Relaxed surfaces of Nb4Al2C (Fd-3m)

Miller indices refer to the conventional cell with roughly a = 12.0 Å. A slab's termination, or an adsorbate's site, needn't be the most stable one. Unless it was free, the lattice is the bulk crystal's, which may come from another functional.

A (111) slab (16 Al, 8 C and 32 Nb atoms), relaxed in r2SCAN with the first 21 atoms held:
56
Lattice="8.4715 0 0 -4.2357 7.3365 0 0 0 27.1117" pbc="T T F"
Nb 4.726 0.283 11.877
Nb 7.981 0.283 11.877
Nb 6.354 3.102 11.877
C 0 2.446 12.341
C 4.236 2.446 12.341
Nb -2.118 6.114 12.341
C 2.118 6.114 12.341
Nb 2.118 1.789 12.805
Nb 0.491 4.608 12.805
Nb 3.745 4.608 12.805
Al -2.118 4.338 14.307
Al -3.655 7.001 14.307
Al -0.58 7.001 14.307
Nb -0.491 2.162 14.534
Nb 4.726 2.162 14.534
Nb 2.118 6.68 14.534
Al 2.118 3.668 14.781
Nb 2.118 1.223 15.799
C 6.354 1.223 15.799
Nb 0 4.891 15.799
Nb 4.236 4.891 15.799
Al -2.118 6.114 7.079
Al -0.69 2.047 7.468
Al 4.926 2.047 7.468
Al 2.118 6.911 7.468
Nb 2.118 1.857 7.81
Nb 0.549 4.574 7.81
Nb 3.686 4.574 7.81
Nb -2.118 3.952 8.693
Nb -3.99 7.195 8.693
Nb -0.246 7.195 8.693
C 2.118 3.668 8.979
Al 6.354 1.223 9.703
Nb 0.525 2.749 10.21
Nb 3.711 2.749 10.21
Nb 2.118 5.508 10.21
Al 2.118 0.57 10.418
Al -0.565 5.217 10.418
Al 4.801 5.217 10.418
Al -2.118 6.114 16.916
Nb 4.723 0.282 17.024
Nb 7.984 0.282 17.024
Nb 6.354 3.105 17.024
Al 0.702 2.851 17.432
Al 3.534 2.851 17.432
Al 2.118 5.303 17.432
Nb 2.118 0.771 18.792
Nb -0.391 5.117 18.792
Nb 4.627 5.117 18.792
C -2.118 3.674 19.27
C -4.231 7.334 19.27
C -0.005 7.334 19.27
Nb -0.639 2.076 19.573
Nb 4.875 2.076 19.573
Nb 2.118 6.852 19.573
Nb 2.118 3.668 19.708

A (111) slab (16 Al, 8 C and 32 Nb atoms), relaxed in r2SCAN with the first 28 atoms held:
56
Lattice="8.4715 0 0 -4.2357 7.3365 0 0 0 27.1117" pbc="T T F"
Al -2.118 6.114 5.829
Al -0.69 2.047 6.218
Al 4.926 2.047 6.218
Al 2.118 6.911 6.218
Nb 2.118 1.857 6.56
Nb 0.549 4.574 6.56
Nb 3.686 4.574 6.56
Nb -2.118 3.952 7.443
Nb -3.99 7.195 7.443
Nb -0.246 7.195 7.443
C 2.118 3.668 7.729
Al 6.354 1.223 8.453
Nb 0.525 2.749 8.96
Nb 3.711 2.749 8.96
Nb 2.118 5.508 8.96
Al 2.118 0.57 9.168
Al -0.565 5.217 9.168
Al 4.801 5.217 9.168
Nb 4.726 0.283 10.627
Nb 7.981 0.283 10.627
Nb 6.354 3.102 10.627
C 0 2.446 11.091
C 4.236 2.446 11.091
Nb -2.118 6.114 11.091
C 2.118 6.114 11.091
Nb 2.118 1.789 11.555
Nb 0.491 4.608 11.555
Nb 3.745 4.608 11.555
Al -2.118 4.384 13.123
Al -3.616 6.979 13.123
Al -0.62 6.979 13.123
Nb -0.504 2.155 13.251
Nb 4.74 2.155 13.251
Nb 2.118 6.696 13.251
Al 2.118 3.668 13.454
C 6.354 1.223 14.562
Nb 2.118 1.332 14.582
Nb 0.095 4.836 14.582
Nb 4.141 4.836 14.582
Al -2.118 6.114 15.565
Nb 4.719 0.279 15.78
Nb 7.988 0.279 15.78
Nb 6.354 3.11 15.78
Al 0.711 2.856 16.287
Al 3.525 2.856 16.287
Al 2.118 5.293 16.287
Nb 2.118 0.741 17.548
Nb -0.417 5.132 17.548
Nb 4.653 5.132 17.548
C -2.118 3.673 18.033
C -4.231 7.334 18.033
C -0.004 7.334 18.033
Nb -0.648 2.072 18.366
Nb 4.883 2.072 18.366
Nb 2.118 6.862 18.366
Nb 2.118 3.668 18.559

A (111) slab (16 Al, 8 C and 32 Nb atoms), relaxed in r2SCAN with the first 28 atoms held:
56
Lattice="8.4715 0 0 -4.2357 7.3365 0 0 0 27.1117" pbc="T T F"
Nb 2.118 3.668 6.153
Nb -0.639 2.076 6.289
Nb 4.875 2.076 6.289
Nb 2.118 6.852 6.289
C -2.118 3.674 6.592
C -4.231 7.334 6.592
C -0.005 7.334 6.592
Nb 2.118 0.771 7.07
Nb -0.391 5.117 7.07
Nb 4.627 5.117 7.07
Al 0.702 2.851 8.429
Al 3.534 2.851 8.429
Al 2.118 5.303 8.429
Nb 4.723 0.282 8.838
Nb 7.984 0.282 8.838
Nb 6.354 3.105 8.838
Al -2.118 6.114 8.945
Nb 2.118 1.223 10.062
C 6.354 1.223 10.062
Nb 0 4.891 10.062
Nb 4.236 4.891 10.062
Al 2.118 3.668 11.081
Nb -0.491 2.162 11.328
Nb 4.726 2.162 11.328
Nb 2.118 6.68 11.328
Al -2.118 4.338 11.555
Al -3.655 7.001 11.555
Al -0.58 7.001 11.555
Nb 2.118 1.777 13.032
Nb 0.48 4.614 13.032
Nb 3.756 4.614 13.032
C -0.002 2.444 13.491
C 4.238 2.444 13.491
C 2.118 6.116 13.491
Nb -2.118 6.114 13.568
Nb 4.765 0.306 13.999
Nb 7.942 0.306 13.999
Nb 6.354 3.057 13.999
Al 2.118 0.598 15.435
Al -0.541 5.203 15.435
Al 4.777 5.203 15.435
Nb 0.523 2.748 15.633
Nb 3.712 2.748 15.633
Nb 2.118 5.51 15.633
Al 6.354 1.223 16.174
C 2.118 3.668 16.865
Nb -2.118 3.966 17.15
Nb -3.978 7.187 17.15
Nb -0.258 7.187 17.15
Nb 2.118 1.86 18.038
Nb 0.552 4.573 18.038
Nb 3.684 4.573 18.038
Al -0.691 2.047 18.377
Al 4.927 2.047 18.377
Al 2.118 6.911 18.377
Al -2.118 6.114 18.78

A (111) slab with F added as an adsorbate (16 Al, 8 C, 1 F and 32 Nb atoms), relaxed in r2SCAN with the first 28 atoms held:
57
Lattice="8.4715 0 0 -4.2357 7.3365 0 0 0 27.1117" pbc="T T F"
Al -2.118 6.114 5.829
Al -0.69 2.047 6.218
Al 4.926 2.047 6.218
Al 2.118 6.911 6.218
Nb 2.118 1.857 6.56
Nb 0.549 4.574 6.56
Nb 3.686 4.574 6.56
Nb -2.118 3.952 7.443
Nb -3.99 7.195 7.443
Nb -0.246 7.195 7.443
C 2.118 3.668 7.729
Al 6.354 1.223 8.453
Nb 0.525 2.749 8.96
Nb 3.711 2.749 8.96
Nb 2.118 5.508 8.96
Al 2.118 0.57 9.168
Al -0.565 5.217 9.168
Al 4.801 5.217 9.168
Nb 4.726 0.283 10.627
Nb 7.981 0.283 10.627
Nb 6.354 3.102 10.627
C 0 2.446 11.091
C 4.236 2.446 11.091
Nb -2.118 6.114 11.091
C 2.118 6.114 11.091
Nb 2.118 1.789 11.555
Nb 0.491 4.608 11.555
Nb 3.745 4.608 11.555
Al -2.117 4.395 13.14
Al -3.602 6.978 13.143
Al -0.634 6.977 13.144
Nb -0.507 2.153 13.245
Nb 4.74 2.155 13.246
Nb 2.118 6.694 13.251
Al 2.119 3.671 13.424
C 6.352 1.225 14.557
Nb 2.116 1.378 14.6
Nb 0.124 4.815 14.589
Nb 4.114 4.818 14.588
Al -2.117 6.123 15.504
Nb 4.712 0.286 15.786
Nb 7.994 0.287 15.786
Nb 6.353 3.107 15.791
Al 2.118 5.321 16.332
Al 0.737 2.871 16.356
Al 3.5 2.871 16.351
Nb -0.462 5.152 17.509
Nb 4.698 5.153 17.509
Nb 2.117 0.678 17.553
C -2.119 3.677 18.028
C 0.009 7.336 18.036
C 4.226 7.336 18.037
Nb -0.656 2.061 18.382
Nb 4.888 2.062 18.382
Nb 2.117 6.835 18.466
Nb 2.121 3.792 18.667
F 2.119 5.378 20.036

A (111) slab with F added as an adsorbate (16 Al, 8 C, 1 F and 32 Nb atoms), relaxed in r2SCAN with the first 28 atoms held:
57
Lattice="8.4715 0 0 -4.2357 7.3365 0 0 0 27.1117" pbc="T T F"
Al -2.118 6.114 5.829
Al -0.69 2.047 6.218
Al 4.926 2.047 6.218
Al 2.118 6.911 6.218
Nb 2.118 1.857 6.56
Nb 0.549 4.574 6.56
Nb 3.686 4.574 6.56
Nb -2.118 3.952 7.443
Nb -3.99 7.195 7.443
Nb -0.246 7.195 7.443
C 2.118 3.668 7.729
Al 6.354 1.223 8.453
Nb 0.525 2.749 8.96
Nb 3.711 2.749 8.96
Nb 2.118 5.508 8.96
Al 2.118 0.57 9.168
Al -0.565 5.217 9.168
Al 4.801 5.217 9.168
Nb 4.726 0.283 10.627
Nb 7.981 0.283 10.627
Nb 6.354 3.102 10.627
C 0 2.446 11.091
C 4.236 2.446 11.091
Nb -2.118 6.114 11.091
C 2.118 6.114 11.091
Nb 2.118 1.789 11.555
Nb 0.491 4.608 11.555
Nb 3.745 4.608 11.555
Al -2.118 4.392 13.134
Al -3.609 6.974 13.134
Al -0.627 6.975 13.134
Nb -0.503 2.155 13.25
Nb 4.739 2.155 13.25
Nb 2.118 6.694 13.25
Al 2.118 3.668 13.431
C 6.354 1.223 14.556
Nb 2.118 1.359 14.59
Nb 0.118 4.823 14.589
Nb 4.118 4.823 14.59
Al -2.118 6.114 15.526
Nb 4.719 0.279 15.779
Nb 7.988 0.279 15.778
Nb 6.354 3.11 15.779
Al 0.689 2.843 16.302
Al 3.546 2.843 16.302
Al 2.118 5.318 16.302
Nb 2.118 0.718 17.537
Nb -0.437 5.143 17.537
Nb 4.673 5.143 17.537
C -2.118 3.679 18.032
C -4.227 7.332 18.032
C -0.009 7.331 18.032
Nb -0.665 2.062 18.368
Nb 4.901 2.061 18.367
Nb 2.117 6.881 18.368
Nb 2.117 3.669 18.698
F 2.113 3.671 20.58
